Relaxed surfaces of Be2Ga3InSn2As8 (P-4)

Miller indices refer to the conventional cell with roughly a = 5.7 Å, c = 11.4 Å. A slab's termination, or an adsorbate's site, needn't be the most stable one. Unless it was free, the lattice is the bulk crystal's, which may come from another functional.

A (102) slab (24 As, 6 Be, 9 Ga, 3 In and 6 Sn atoms), relaxed in r2SCAN with the first 16 atoms held:
48
Lattice="5.7065 0 0 0 16.1135 0 0 0 24.7259" pbc="T T F"
As 1.353 12.181 11.198
Be 2.853 1.994 11.387
As 1.449 3.791 11.383
Sn 2.853 5.995 11.359
In 2.853 10.051 11.387
Ga 2.853 14.116 11.424
As 1.578 0.106 11.481
As 1.211 8.021 11.475
As 4.257 1.984 13.184
Ga 0 3.964 13.364
As 4.495 6.104 13.386
Be 0 8.03 13.401
Sn 0 12.086 13.429
Ga 0 16.087 13.401
As 4.353 9.855 13.517
As 4.129 14.166 13.528
As 1.25 0.189 7.036
As 1.319 4.179 7.218
As 1.361 7.762 7.203
As 1.031 12.006 7.204
In 2.471 14.094 7.724
Ga 2.448 2.178 7.817
Sn 2.492 9.977 7.772
Be 2.49 5.954 7.86
As 4.274 6.009 9.165
Ga 0.059 4.029 9.308
Ga 0.033 7.98 9.28
As 4.536 10.151 9.338
Be 0.047 12.079 9.311
Sn 0.01 0.041 9.363
As 4.164 2.127 9.526
As 4.386 13.897 9.462
As 1.431 8.109 15.206
Sn 2.874 1.933 15.447
As 1.446 15.856 15.403
As 1.232 3.961 15.495
In 2.926 5.954 15.507
Ga 2.867 10.089 15.498
As 1.604 12.204 15.517
Be 2.896 14.094 15.487
Ga 5.313 12.168 16.939
Be 5.339 3.909 17.003
Ga 5.291 16.069 16.958
Sn 5.358 7.955 17.065
As 4.017 14.099 17.498
As 4.262 2.049 17.648
As 4.096 10.144 17.682
As 4.286 5.748 17.804

A (102) slab (24 As, 6 Be, 9 Ga, 3 In and 6 Sn atoms), relaxed in r2SCAN with the first 16 atoms held:
48
Lattice="5.7065 0 0 0 16.1135 0 0 0 24.7224" pbc="T T F"
As 4.257 14.056 11.198
As 4.495 2.062 11.4
Be 0 3.988 11.416
Sn 0 8.044 11.443
Ga 0 12.045 11.416
Ga 0 16.036 11.378
As 4.353 5.813 11.531
As 4.129 10.124 11.542
As 1.353 4.098 13.241
In 2.853 1.967 13.43
Be 2.853 10.024 13.43
As 1.449 11.821 13.426
Sn 2.853 14.025 13.402
Ga 2.853 6.033 13.467
As 1.578 8.136 13.524
As 1.211 16.051 13.518
As 4.363 6.161 7.043
As 4.239 1.997 7.073
As 4.12 9.83 7.249
As 3.963 14.142 7.293
Ga 5.352 4.104 7.76
Be 5.339 8.015 7.83
Sn 5.305 12.017 7.836
Ga 5.332 16.061 7.877
As 1.358 8.134 9.216
Sn 2.869 1.977 9.335
In 2.97 6.055 9.265
Ga 2.866 10.061 9.382
Be 2.884 14.039 9.355
As 1.503 15.85 9.409
As 1.289 4.037 9.533
As 1.586 12.168 9.494
As 4.308 10.015 15.21
Sn 0.04 4.003 15.535
Ga 0.027 7.987 15.462
Ga 0.018 12.015 15.452
As 4.497 14.149 15.471
Be 0.067 16.057 15.529
As 4.389 1.756 15.561
As 4.161 6.087 15.553
Ga 2.473 2 17.027
Be 2.488 5.985 16.974
Sn 2.466 9.884 17.017
In 2.456 14.138 17.098
As 1.085 0.121 17.584
As 1.245 7.738 17.624
As 1.504 4.122 17.678
As 1.108 11.954 17.706

A (110) slab (24 As, 6 Be, 9 Ga, 3 In and 6 Sn atoms), relaxed in r2SCAN with the first 16 atoms held:
48
Lattice="8.0702 0 0 0 11.3749 0 0 0 24.7325" pbc="T T F"
As 4.136 1.37 11.205
As 0.091 6.953 11.286
Sn 2.018 2.883 11.409
Ga 6.053 2.897 11.409
Ga 2.018 8.478 11.409
Sn 6.053 8.492 11.409
As 3.944 6.953 11.532
As 7.97 1.37 11.613
As 5.93 4.421 13.336
As 1.813 10.005 13.326
Be 0 0 13.427
In 4.035 0 13.427
Ga 0 5.687 13.427
Be 4.035 5.687 13.427
As 2.141 4.421 13.518
As 6.257 10.005 13.527
As 0.081 1.343 6.96
As 3.942 1.159 7.234
As 4.107 6.801 7.151
As 7.977 6.829 7.264
Sn 6.02 2.579 7.724
Ga 2.031 2.526 7.797
Ga 6.027 8.118 7.838
Sn 2.017 8.183 7.765
Be 4.051 0.077 9.319
In 8.056 0.053 9.341
As 1.895 4.424 9.272
Be 0.021 5.751 9.346
As 5.839 10.037 9.261
Ga 4.022 5.695 9.411
As 6.185 4.467 9.46
As 2.233 10.08 9.471
As 0.116 1.389 15.234
As 4.143 7.004 15.243
Sn 6.067 2.876 15.514
As 7.964 6.988 15.508
Sn 2.029 8.494 15.509
As 3.924 1.386 15.644
Ga 2.002 2.944 15.567
Ga 6.038 8.54 15.564
Be 0.016 5.328 16.965
Ga 4.004 5.283 16.993
Be 4.048 10.981 16.975
In 8.032 10.947 17.126
As 1.884 4.264 17.603
As 5.79 9.786 17.632
As 6.174 4.317 17.656
As 2.259 9.851 17.697

A (111) slab (24 As, 6 Be, 9 Ga, 3 In and 6 Sn atoms), relaxed in r2SCAN with the first 19 atoms held:
48
Lattice="8.0702 0 0 4.0351 12.0694 0 0 0 25.4414" pbc="T T F"
In 4.035 8.022 10.666
Be 8.07 8.022 10.666
As 4.126 3.222 10.973
As 7.979 3.14 11.205
Sn 2.018 4.631 11.603
Ga 6.053 4.618 11.599
As 1.894 0.15 12.058
As 6.176 0.09 12.23
Ga 4.035 1.313 12.567
Be 8.07 1.313 12.567
As 8.171 8.708 12.833
As 3.934 8.571 13.218
Sn 6.053 10.065 13.531
Ga 10.088 10.078 13.535
As 5.849 5.415 13.916
As 2.222 5.348 14.105
Be 4.035 6.673 14.469
In 8.07 6.673 14.469
As 8.161 1.873 14.776
As 8.157 4.373 7.055
As 3.925 4.376 7.179
Sn 6.061 5.408 8.11
As 5.916 1.36 8.195
Ga 1.979 5.383 8.163
Be 4.1 2.618 8.726
As 2.167 1.452 8.81
Ga 7.998 2.484 8.761
As 4.109 9.989 8.922
As 7.988 9.771 9.215
Ga 6.079 11.216 9.72
Sn 10.047 11.306 9.699
As 9.876 6.77 10.132
As 6.262 6.7 10.332
As 3.901 1.841 14.981
Sn 6.043 3.272 15.48
Ga 1.981 3.309 15.558
Be 8.078 11.933 15.906
Ga 12.024 11.855 15.922
As 9.914 10.698 15.984
As 6.158 10.75 16.167
As 3.954 7.346 16.676
Ga 6.07 8.393 16.898
As 8.106 7.193 17.114
Be 8.027 5.043 17.708
In 3.991 4.976 17.811
As 1.732 3.732 17.942
As 6.262 3.724 18.023
Sn 10.132 8.815 17.954
